Relaxed structures from a DFT study of these cases:
- an O vacancy near the interface of amorphous Al2O3 on amorphous InGa3Zn2O8
- an O vacancy with added H near the interface of amorphous Al2O3 on amorphous InGa3Zn2O8

They can include metastable forms and reference structures, such as a clean host or a free molecule. Learned potentials proposed many of the starting structures, and made any amorphous part.

A periodic cell (Al52Ga30HIn10O157Zn20, net moment 1 μB), relaxed in r2SCAN:
270
Lattice="11 0 0 0 11 0 0 0 25.3497" pbc="T T T"
Ga 8.344 3.897 0.209
O 7.855 9.379 0.195
O 0.276 9.902 0.266
In 2.494 3.903 0.446
O 5.567 7.198 0.649
Zn 7.562 0.334 0.704
Zn 3.59 0.656 0.69
Ga 9.578 9.093 0.901
Ga 5.525 5.243 0.958
Ga 3.456 7.357 0.995
O 3.671 5.475 1.14
O 8.952 5.465 1.088
O 5.779 3.199 1.196
In 10.988 6.193 1.232
O 1.522 7.728 1.174
O 8.97 2.812 1.579
O 2.986 2.272 1.663
Zn 10.911 2.847 1.692
O 3.304 10.046 1.695
O 0.353 0.971 1.765
Zn 1.439 9.706 1.889
O 8.979 10.557 2.096
O 6.261 0.348 2.169
O 0.797 4.445 2.269
O 9.855 7.799 2.291
Ga 6.024 2.094 2.604
Zn 8.281 6.396 2.687
O 6.006 5.525 2.782
O 3.949 7.789 2.794
O 7.252 7.987 3.057
Ga 10.27 0.359 3.166
Zn 8.709 3.653 3.255
Ga 2.824 1.99 3.447
Ga 5.633 7.284 3.413
Ga 3.865 9.811 3.424
In 7.292 10.002 3.44
O 0.383 9.823 3.584
O 4.639 2.541 3.846
O 0.932 6.713 3.807
O 7.269 2.465 3.917
Zn 4.771 4.584 3.895
Ga 10.697 8.066 3.927
Ga 1.249 4.803 4.024
O 2.896 0.307 4.093
O 9.993 1.889 4.236
O 8.743 5.255 4.223
Zn 2.77 7.116 4.312
O 5.436 9.672 4.363
O 1.728 2.925 4.544
O 3.079 5.199 4.602
O 8.708 10.688 4.855
O 2.975 8.872 5.048
Zn 1.632 10.315 5.101
Ga 8.306 1.524 5.176
O 5.219 7.152 5.24
Ga 5.502 2.442 5.535
O 5.906 4.263 5.591
O 10.063 8.019 5.62
Zn 10.726 2.901 5.817
O 0.489 4.715 5.756
O 6.654 1.101 6.049
Ga 4.652 8.81 5.979
In 7.836 5.003 6.108
O 8.741 2.907 6.444
In 2.436 3.885 6.46
Zn 4.834 5.783 6.52
Zn 10.769 6.341 6.558
In 9.133 9.582 6.649
O 4.05 2.443 6.692
O 0.608 10.327 6.678
O 4.579 10.418 6.973
O 7.112 9.133 7.173
O 0.997 2.494 7.389
O 9.156 5.824 7.411
Ga 6.359 10.806 7.394
O 1.284 7.09 7.521
Zn 1.588 0.64 7.682
O 3.502 5.121 7.708
O 6.367 5.848 7.753
O 4.268 8.011 7.807
Ga 0.878 8.805 7.775
O 8.822 0.283 7.992
Ga 4.465 1.959 8.403
In 8.097 2.271 8.413
O 10.141 9.011 8.527
O 6.169 1.236 8.648
Zn 2.867 6.703 8.679
In 6.228 7.796 8.75
Ga 3.918 9.775 8.657
O 3.192 0.747 8.855
O 2.101 9.483 8.924
Ga 0.464 2.73 9.175
Ga 5.676 4.793 9.18
Zn 8.885 5.226 9.185
O 9.766 3.302 9.391
O 7.32 3.968 9.475
O 0.329 0.855 9.579
O 4.565 3.313 9.649
O 5.58 9.745 9.569
Ga 9.663 10.922 9.664
O 1.675 3.91 9.92
O 7.865 7.323 9.947
Ga 9.583 7.956 9.937
O 4.981 6.292 10.015
Zn 1.969 0.039 10.312
O 10.234 6.291 10.269
Zn 6.383 0.303 10.499
O 8.32 1.067 10.489
O 2.32 6.872 10.746
Ga 3.18 3.324 10.866
O 9.811 9.522 11.015
In 0.79 5.367 11.207
O 3.046 9.814 11.314
In 8.963 2.874 11.413
O 2.585 1.712 11.546
Ga 4.293 6.444 11.737
Zn 7.694 6.462 11.707
Ga 2.202 8.352 11.947
O 5.452 1.035 12.05
O 10.831 3.496 12.05
O 3.631 4.648 12.086
O 8.206 4.668 12.187
H 10.803 0.738 12.271
O 5.967 7.01 12.443
Zn 3.806 0.157 12.5
Ga 1.154 1.354 12.73
Ga 9.827 9.109 12.84
O 8.425 7.925 13
O 0.592 8.299 12.992
O 3.446 7.525 13.067
O 0.648 5.569 13.307
Ga 6.391 1.726 13.441
O 8.278 1.798 13.476
O 2.13 10.976 13.543
Ga 6.661 8.303 13.59
O 6.2 3.561 13.713
Al 0.066 3.973 13.798
Zn 4.338 4.145 13.765
Al 7.846 4.296 13.848
O 6.502 10.096 13.889
O 1.184 2.61 14.017
Al 0.702 7.015 14.263
O 9.762 10.134 14.404
O 9.46 3.98 14.611
Ga 9.291 0.926 14.82
O 7.479 5.722 14.839
Al 3.732 7.51 14.878
O 4.233 5.71 15.014
O 5.562 1.399 15.158
O 5.777 7.668 15.18
O 3.42 9.275 15.221
Al 2.093 10.453 15.196
O 2.079 6.78 15.289
O 10.324 7.307 15.306
O 3.311 3.415 15.431
Al 6.391 10.847 15.447
Al 5.862 5.873 15.714
Al 1.478 2.483 15.789
O 0.813 4.243 15.8
Al 2.53 5.093 15.81
Al 8.767 6.558 15.801
O 10.492 1.878 15.942
Al 10 9.031 15.921
O 8.006 0.32 16.06
O 2.321 0.959 16.066
O 8.319 8.296 16.139
O 0.702 9.673 16.052
Al 4.804 2.724 16.184
Al 9.828 3.574 16.399
O 5.826 4.177 16.513
O 5.732 9.801 16.654
Al 6.665 8.267 16.82
O 9.028 5.189 16.937
Al 4.088 9.296 16.892
O 8.115 2.867 16.989
O 4.084 7.569 17.063
O 6.776 6.419 17.224
Al 7.358 4.428 17.394
Al 7.981 1.229 17.598
O 2.621 5.247 17.569
O 4.363 1.97 17.679
O 2.904 10.207 17.676
O 1.598 2.579 17.759
Al 1.17 9.628 17.803
Al 2.735 1.04 17.926
Al 2.881 6.909 18.15
O 10.277 9.136 18.15
O 10.386 3.486 18.2
O 1.464 7.95 18.23
O 6.568 0.614 18.414
Al 1.267 4.325 18.366
O 9.431 0.851 18.519
Al 10.989 1.819 18.542
O 0.95 0.236 18.588
O 0.208 5.736 18.586
O 6.956 8.546 18.552
Al 9.553 5.064 18.971
Al 7.337 6.838 18.996
Al 10.832 7.443 18.976
O 7.59 4.785 19.11
O 9.084 6.865 19.102
Al 5.181 1.548 19.24
Al 9.548 10.28 19.369
Al 6.432 10.014 19.537
O 4.721 9.352 19.57
O 3.432 0.951 19.683
O 3.515 6.766 19.77
O 6.042 2.888 20.148
O 1.961 4.249 20.081
O 6.02 6.431 20.115
O 0.543 1.923 20.252
O 8.068 10.201 20.264
Al 1.069 0.175 20.484
Al 6.204 4.68 20.546
Al 4.943 7.834 20.579
O 2.16 9.748 20.587
O 5.715 0.439 20.67
O 9.877 4.699 20.684
O 0.267 7.485 20.694
Al 3.841 10.47 20.681
O 10.536 10.331 20.791
Al 3.017 5.488 20.851
Al 1.388 3.031 21.262
O 4.441 4.577 21.388
O 6.339 8.726 21.395
Al 6.644 1.779 21.505
Al 1.798 8.164 21.539
Al 0.132 5.818 21.57
O 8.325 2.352 21.947
O 3.676 8.227 21.854
Al 7.711 9.625 21.903
O 7.262 4.875 22.03
O 1.89 6.262 21.955
Al 8.938 4.2 22.133
O 1.083 0.434 22.28
O 2.763 2.449 22.264
O 0.508 3.997 22.404
O 3.964 10.922 22.498
Al 10.709 10.199 22.606
Al 4.202 3.387 22.678
O 9.178 9.064 22.723
O 7.179 0.145 22.84
O 9.847 6.018 22.785
O 5.691 2.45 22.853
O 0.902 8.848 23.035
Al 2.553 0.83 23.064
O 5.079 6.41 23.327
Al 6.64 5.771 23.435
Al 8.55 1.435 23.475
Al 9.318 7.474 23.548
Al 4.275 7.917 23.461
Al 5.443 10.831 23.513
O 10.018 0.494 23.882
O 9.313 3.699 23.915
O 7.635 7.131 24.004
Al 0.078 3.964 24.077
O 5.485 9.145 24.057
O 4.09 3.497 24.432
O 2.963 8.032 24.62
O 2.145 0.549 24.713
Al 5.736 2.599 24.777
O 6.679 4.599 24.817
Al 1.135 8.399 24.778
O 5.156 0.864 24.906
O 7.559 1.935 24.867
O 0.959 5.175 24.98
O 10.343 7.711 24.974
Al 6.642 8.213 25.042
O 0.556 2.596 25.085
Al 0.44 0.755 25.247

A periodic cell (Al52Ga30HIn10O157Zn20, charge +3), relaxed in r2SCAN:
270
Lattice="11 0 0 0 11 0 0 0 25.3497" pbc="T T T"
Ga 8.257 3.913 0.236
O 7.789 9.371 0.196
O 0.221 9.897 0.263
In 2.46 3.913 0.443
Zn 7.447 0.302 0.642
O 5.493 7.214 0.619
Zn 3.529 0.666 0.69
Ga 5.479 5.265 0.948
Ga 9.521 9.103 0.902
Ga 3.422 7.377 0.981
O 8.893 5.484 1.073
O 5.761 3.219 1.185
O 3.627 5.486 1.151
In 10.941 6.203 1.234
O 1.484 7.729 1.169
O 8.948 2.836 1.574
O 2.951 2.291 1.673
Zn 10.895 2.857 1.7
O 3.265 10.06 1.708
O 0.321 0.978 1.754
Zn 1.402 9.695 1.879
O 8.934 10.554 2.103
O 6.23 0.37 2.188
O 0.735 4.47 2.311
O 9.827 7.809 2.304
Ga 6.014 2.121 2.594
Zn 8.235 6.454 2.658
O 5.982 5.562 2.773
O 3.92 7.816 2.807
Ga 10.243 0.358 3.141
O 7.204 8.023 3.082
Zn 8.68 3.741 3.205
Ga 5.594 7.307 3.445
Ga 3.842 9.84 3.432
Ga 2.816 2.007 3.454
In 7.259 10.033 3.459
O 0.362 9.842 3.589
O 4.632 2.583 3.847
O 7.265 2.529 3.903
Zn 4.734 4.617 3.855
O 0.899 6.732 3.885
Ga 10.669 8.095 3.94
O 2.888 0.335 4.114
Ga 1.225 4.827 4.053
O 10.024 1.891 4.231
O 8.762 5.321 4.194
Zn 2.748 7.142 4.313
O 5.396 9.734 4.421
O 1.727 2.932 4.577
O 3.067 5.216 4.608
O 8.686 10.732 4.867
Ga 8.335 1.586 5.122
O 2.917 8.9 5.078
Zn 1.594 10.379 5.11
O 5.183 7.209 5.279
Ga 5.541 2.521 5.505
O 5.949 4.333 5.566
O 10.084 8.087 5.658
Zn 10.818 2.853 5.804
O 0.514 4.71 5.817
O 6.691 1.183 6.031
Ga 4.56 8.863 6.005
In 7.891 5.055 6.069
O 8.777 2.965 6.412
In 2.476 3.877 6.456
Zn 4.88 5.784 6.516
Zn 10.826 6.396 6.528
O 4.136 2.493 6.726
In 9.263 9.727 6.669
O 0.615 10.378 6.71
O 4.551 10.483 7.043
O 7.241 9.293 7.281
Ga 6.331 10.875 7.291
O 1.092 2.434 7.445
O 9.197 5.886 7.38
O 1.287 7.131 7.612
O 3.521 5.144 7.69
O 6.435 5.883 7.753
O 4.293 8.095 7.841
Ga 0.94 8.861 7.798
Zn 1.657 0.559 7.93
O 9.16 0.445 7.998
In 8.197 2.288 8.345
Ga 4.567 2.03 8.431
O 6.271 1.264 8.621
Zn 2.957 6.757 8.593
O 10.217 9.105 8.583
In 6.286 7.88 8.711
Ga 3.954 9.864 8.777
O 2.12 9.713 8.883
O 3.321 0.896 9.087
Zn 9.021 5.268 9.133
Ga 0.541 2.779 9.181
Ga 5.814 4.884 9.21
O 9.845 3.365 9.368
O 4.695 3.425 9.646
O 7.437 3.994 9.553
O 5.593 9.733 9.675
Ga 9.839 10.999 9.704
O 0.479 0.99 9.883
O 7.914 7.386 9.925
Ga 9.621 8.032 9.934
O 1.698 3.994 9.992
O 5.058 6.391 9.977
O 10.282 6.364 10.291
O 8.391 1.095 10.444
Zn 6.468 0.311 10.452
Zn 2.262 0.474 10.746
O 2.417 7.029 10.746
Ga 3.304 3.514 10.833
O 9.85 9.583 11.053
In 0.926 5.565 11.165
In 8.809 2.961 11.271
O 3.134 9.912 11.397
Zn 7.766 6.484 11.637
Ga 4.337 6.588 11.68
O 2.763 2.085 11.828
O 5.581 0.942 12.041
H 0.36 2.574 11.963
O 3.662 4.853 12.043
Ga 2.252 8.462 11.992
O 10.78 3.342 12.068
O 8.433 4.759 12.197
O 6.028 6.828 12.475
Ga 9.834 9.084 12.837
Zn 4.437 10.467 12.807
O 8.425 7.915 12.983
O 0.61 8.268 12.96
O 3.582 7.69 13.079
O 0.584 5.495 13.232
Ga 6.5 1.705 13.391
O 8.368 1.666 13.397
O 6.389 3.544 13.57
Zn 4.629 4.296 13.57
Ga 6.668 8.124 13.624
Ga 2.643 1.834 13.661
O 2.814 0.043 13.812
Al 7.942 4.37 13.817
O 6.186 9.908 13.823
Al 0.095 3.883 13.861
O 0.891 2.255 14.044
Al 0.665 6.965 14.213
O 9.761 10.065 14.403
O 9.469 3.927 14.662
Ga 9.255 0.824 14.786
O 3.595 3.079 14.783
O 7.47 5.728 14.822
Al 3.767 7.527 14.937
O 4.182 5.637 15.005
O 5.655 1.306 15.074
O 2.071 6.787 15.199
O 5.756 7.574 15.2
O 10.319 7.235 15.305
O 3.52 9.188 15.42
Al 2.288 10.413 15.435
Al 6.316 10.702 15.409
O 1.015 4.157 15.547
Al 2.517 5.132 15.71
Al 5.824 5.815 15.725
Al 8.758 6.499 15.826
Al 1.036 2.348 15.892
O 7.946 0.201 15.997
O 10.288 1.838 16.042
Al 4.836 2.601 16.033
Al 10.014 8.975 15.95
O 0.709 9.664 16.034
O 2.197 1.075 16.069
O 8.301 8.227 16.128
O 5.742 4.118 16.43
Al 9.476 3.436 16.477
O 5.736 9.699 16.681
Al 6.661 8.18 16.841
O 8.888 5.1 16.941
O 7.87 2.771 16.999
O 4.085 7.459 17.136
O 6.703 6.328 17.248
Al 4.142 9.212 17.27
Al 7.191 4.385 17.452
O 2.587 5.162 17.48
O 2.803 10.272 17.516
Al 7.862 1.101 17.561
O 4.284 1.986 17.576
O 1.414 2.595 17.772
Al 1.103 9.608 17.806
Al 2.64 1.097 17.911
Al 2.819 6.816 18.134
O 10.229 9.082 18.097
O 10.154 3.401 18.196
O 1.434 7.911 18.197
O 6.445 0.535 18.366
Al 1.28 4.305 18.4
O 9.319 0.768 18.488
O 0.159 5.656 18.496
O 0.861 0.232 18.573
Al 10.827 1.788 18.608
O 6.931 8.463 18.566
Al 10.792 7.372 18.938
Al 9.489 4.995 18.958
Al 7.285 6.76 19.033
O 7.51 4.734 19.147
O 9.044 6.796 19.053
Al 5.11 1.522 19.187
O 4.577 9.294 19.315
Al 9.467 10.209 19.352
Al 6.356 9.933 19.537
O 3.348 0.957 19.609
O 3.425 6.691 19.76
O 1.916 4.224 20.094
O 5.934 6.372 20.116
O 5.979 2.804 20.154
O 7.991 10.203 20.244
O 0.443 1.906 20.273
Al 0.988 0.147 20.473
Al 4.835 7.776 20.488
O 2.103 9.739 20.52
O 5.554 0.35 20.589
Al 6.116 4.606 20.572
Al 3.792 10.469 20.629
O 9.845 4.691 20.673
O 0.218 7.428 20.652
O 10.471 10.274 20.76
Al 2.959 5.46 20.906
O 6.207 8.777 21.199
Al 1.316 3.004 21.275
O 4.374 4.522 21.397
Al 6.589 1.649 21.54
Al 1.721 8.162 21.514
Al 0.078 5.8 21.596
O 3.615 8.241 21.778
O 8.268 2.355 21.93
Al 7.585 9.627 21.88
O 7.194 4.865 22.026
O 1.831 6.266 21.979
Al 8.864 4.205 22.092
O 1 0.4 22.26
O 2.684 2.414 22.262
O 0.466 4.004 22.41
O 3.872 10.901 22.471
Al 10.605 10.194 22.595
O 6.987 0.123 22.728
Al 4.137 3.329 22.68
O 9.066 9.062 22.703
O 5.621 2.403 22.849
O 9.766 5.978 22.802
O 0.808 8.832 23.005
Al 2.467 0.793 23.051
O 4.997 6.413 23.265
Al 6.557 5.777 23.413
Al 4.195 7.92 23.409
Al 9.245 7.47 23.542
Al 5.346 10.83 23.495
Al 8.689 1.727 23.55
O 9.982 0.538 23.892
O 9.271 3.587 23.898
O 7.553 7.142 23.964
O 5.431 9.127 23.986
Al 0.043 3.965 24.084
O 4.04 3.475 24.433
O 2.901 8.044 24.59
O 2.093 0.532 24.708
Al 5.683 2.574 24.767
O 6.631 4.626 24.804
Al 1.073 8.4 24.761
O 5.118 0.834 24.926
O 7.503 1.945 24.861
O 0.903 5.18 24.992
O 10.275 7.712 24.967
Al 6.572 8.222 25.011
O 0.531 2.602 25.087
Al 0.396 0.752 25.249

A periodic cell (Al52Ga30HIn10O157Zn20, charge +1), relaxed in r2SCAN:
270
Lattice="11 0 0 0 11 0 0 0 25.3497" pbc="T T T"
Ga 8.306 3.885 0.248
O 7.828 9.36 0.21
O 0.267 9.903 0.282
In 2.499 3.905 0.437
Zn 7.479 0.298 0.639
Zn 3.588 0.641 0.696
O 5.562 7.203 0.672
Ga 9.563 9.096 0.899
Ga 5.519 5.255 0.969
Ga 3.453 7.364 1.012
O 8.931 5.464 1.072
O 5.795 3.202 1.209
O 3.664 5.476 1.153
In 10.966 6.2 1.205
O 1.514 7.725 1.181
O 8.983 2.808 1.595
O 2.993 2.275 1.664
Zn 10.924 2.864 1.691
O 3.3 10.04 1.718
O 0.355 0.986 1.774
Zn 1.437 9.687 1.896
O 8.961 10.547 2.099
O 6.241 0.338 2.166
O 0.773 4.477 2.275
O 9.84 7.786 2.288
Ga 6.005 2.081 2.609
Zn 8.26 6.382 2.68
O 5.989 5.532 2.808
O 3.94 7.788 2.83
Ga 10.258 0.356 3.143
O 7.249 7.961 3.141
Zn 8.7 3.609 3.275
Ga 2.806 1.986 3.442
In 7.271 9.99 3.421
Ga 5.614 7.282 3.478
Ga 3.853 9.807 3.454
O 0.367 9.824 3.579
O 7.244 2.43 3.942
O 4.626 2.531 3.861
Zn 4.754 4.565 3.888
O 0.944 6.744 3.86
Ga 10.683 8.073 3.918
Ga 1.236 4.836 4.018
O 2.881 0.312 4.103
O 9.963 1.856 4.25
O 8.736 5.226 4.21
Zn 2.782 7.13 4.381
O 5.426 9.685 4.393
O 1.699 2.929 4.525
O 3.072 5.192 4.606
O 8.658 10.663 4.867
O 2.968 8.898 5.101
Zn 1.608 10.334 5.106
Ga 8.278 1.487 5.198
O 5.168 7.169 5.309
Ga 5.501 2.421 5.546
O 5.906 4.254 5.594
O 10.018 8.006 5.6
O 0.468 4.715 5.746
Zn 10.76 2.873 5.766
Ga 4.651 8.866 6.04
O 6.65 1.105 6.13
In 7.833 4.983 6.082
O 8.746 2.895 6.442
In 2.431 3.893 6.429
Zn 4.836 5.745 6.55
Zn 10.755 6.348 6.529
In 9.048 9.535 6.627
O 0.523 10.364 6.632
O 4.048 2.479 6.701
O 7.029 9.089 7.139
O 4.547 10.46 7.052
O 1.021 2.502 7.366
O 9.131 5.828 7.381
O 1.239 7.131 7.519
Ga 6.339 10.791 7.523
Zn 1.552 0.59 7.75
O 3.427 5.164 7.691
Ga 0.827 8.849 7.728
O 6.359 5.78 7.798
O 4.236 8.069 7.908
O 8.679 0.225 8.004
Ga 4.429 2.003 8.42
In 8.077 2.268 8.368
O 10.087 9.011 8.476
Zn 2.848 6.77 8.629
O 6.143 1.328 8.678
In 6.209 7.782 8.755
O 2.005 9.644 8.848
Ga 3.869 9.843 8.774
O 3.165 0.824 8.944
Ga 0.432 2.778 9.107
Zn 8.89 5.27 9.167
O 9.737 3.342 9.347
Ga 5.705 4.795 9.269
O 0.254 0.904 9.468
O 5.673 9.828 9.489
O 4.524 3.382 9.648
O 7.34 3.941 9.595
Ga 9.631 10.945 9.643
O 7.882 7.258 9.903
Ga 9.574 7.965 9.901
O 1.602 3.865 10.062
O 5.049 6.317 10.058
O 10.288 6.322 10.223
Zn 1.876 0.179 10.426
Zn 6.397 0.349 10.505
O 8.303 1.106 10.454
O 2.406 7.005 10.722
Ga 3.196 3.317 10.936
O 9.743 9.54 10.953
In 0.915 5.547 11.159
O 3.169 9.863 11.15
In 8.689 2.981 11.298
O 2.709 1.733 11.688
Ga 4.287 6.521 11.746
Zn 7.673 6.539 11.732
H 0.193 2.751 11.797
O 5.521 1.064 12.046
O 10.633 3.504 12.047
Ga 2.267 8.52 11.983
O 3.611 4.728 12.083
O 8.214 4.756 12.219
O 5.957 7.099 12.445
Zn 3.866 0.189 12.469
Ga 1.085 0.976 12.737
Ga 9.849 9.155 12.783
O 0.592 8.262 12.894
O 8.424 7.992 12.97
O 3.45 7.604 13.084
O 0.639 5.51 13.223
Ga 6.41 1.703 13.488
O 8.283 1.82 13.46
Ga 6.668 8.352 13.62
O 2.254 10.737 13.555
O 6.215 3.556 13.681
Zn 4.367 4.155 13.735
O 1.056 2.427 13.933
Al 0.087 3.934 13.869
Al 7.848 4.3 13.863
O 6.488 10.138 13.918
Al 0.718 6.976 14.181
O 9.777 10.139 14.369
O 9.454 3.977 14.626
Ga 9.293 0.931 14.799
O 7.482 5.724 14.843
Al 3.746 7.516 14.911
O 4.253 5.72 14.99
O 5.561 1.406 15.181
O 2.079 6.754 15.232
O 10.331 7.274 15.214
O 5.821 7.674 15.203
O 3.498 9.235 15.331
Al 2.175 10.383 15.274
O 3.323 3.399 15.357
Al 6.369 10.848 15.497
O 0.859 4.215 15.63
Al 1.442 2.436 15.721
Al 5.867 5.885 15.727
Al 2.548 5.069 15.759
Al 8.794 6.532 15.789
Al 10.028 9.002 15.829
O 8.006 0.327 16.048
O 2.323 0.953 16.031
O 10.468 1.877 15.965
O 8.373 8.276 16.144
O 0.706 9.635 16.054
Al 4.786 2.73 16.183
Al 9.746 3.529 16.419
O 5.811 4.185 16.511
O 5.758 9.773 16.702
Al 6.72 8.258 16.833
O 9.026 5.176 16.942
O 8.077 2.863 16.999
Al 4.129 9.242 17.046
O 4.095 7.499 17.091
O 6.793 6.405 17.239
Al 7.333 4.437 17.41
O 2.59 5.206 17.523
Al 7.968 1.215 17.603
O 2.87 10.208 17.644
O 4.343 1.98 17.679
O 1.576 2.577 17.714
Al 1.143 9.605 17.823
Al 2.714 1.042 17.91
Al 2.859 6.852 18.144
O 10.377 3.481 18.186
O 1.472 7.925 18.236
O 10.302 9.119 18.225
O 6.552 0.609 18.409
Al 1.269 4.299 18.382
O 9.421 0.843 18.515
Al 10.977 1.806 18.52
O 0.94 0.234 18.576
O 0.219 5.722 18.593
O 6.984 8.527 18.569
Al 9.558 5.054 18.966
Al 7.341 6.818 19.02
Al 10.831 7.435 18.996
O 7.586 4.763 19.126
O 9.087 6.841 19.113
Al 5.169 1.541 19.24
Al 9.539 10.281 19.387
O 4.683 9.321 19.482
Al 6.421 9.98 19.553
O 3.398 0.947 19.669
O 3.502 6.725 19.762
O 1.971 4.229 20.085
O 6.01 6.405 20.122
O 0.537 1.925 20.232
O 6.041 2.844 20.185
O 8.055 10.237 20.274
Al 1.066 0.177 20.476
Al 4.918 7.81 20.537
O 5.651 0.395 20.644
Al 6.197 4.643 20.555
O 2.151 9.743 20.584
O 9.884 4.7 20.682
O 0.252 7.47 20.72
Al 3.841 10.467 20.656
O 10.529 10.342 20.805
Al 3.014 5.471 20.869
Al 1.389 3.009 21.26
O 6.317 8.749 21.313
O 4.441 4.566 21.403
Al 1.784 8.165 21.541
Al 6.651 1.689 21.552
Al 0.131 5.802 21.584
O 3.671 8.209 21.833
O 8.33 2.361 21.939
Al 7.679 9.647 21.905
O 7.258 4.873 22.037
O 1.885 6.25 21.969
Al 8.927 4.201 22.101
O 1.069 0.451 22.276
O 2.761 2.44 22.273
O 0.505 3.978 22.402
O 3.941 10.903 22.498
Al 10.69 10.219 22.609
Al 4.205 3.368 22.681
O 9.152 9.073 22.732
O 7.089 0.144 22.789
O 9.838 5.967 22.823
O 5.688 2.436 22.87
O 0.889 8.861 23.04
Al 2.542 0.819 23.063
Al 6.625 5.765 23.434
O 5.062 6.403 23.356
Al 9.308 7.468 23.537
Al 4.253 7.909 23.451
Al 5.42 10.82 23.506
Al 8.711 1.691 23.55
O 10.038 0.542 23.913
O 9.316 3.579 23.914
O 7.623 7.128 23.99
O 5.474 9.127 24.039
Al 0.087 3.96 24.073
O 4.09 3.484 24.441
O 2.955 8.035 24.628
O 2.147 0.538 24.719
Al 5.729 2.585 24.778
O 6.677 4.605 24.827
Al 1.13 8.408 24.779
O 5.17 0.839 24.927
O 7.552 1.95 24.882
O 0.951 5.179 24.974
O 10.33 7.715 24.968
Al 6.622 8.198 25.028
O 0.581 2.607 25.097
Al 0.448 0.757 25.259
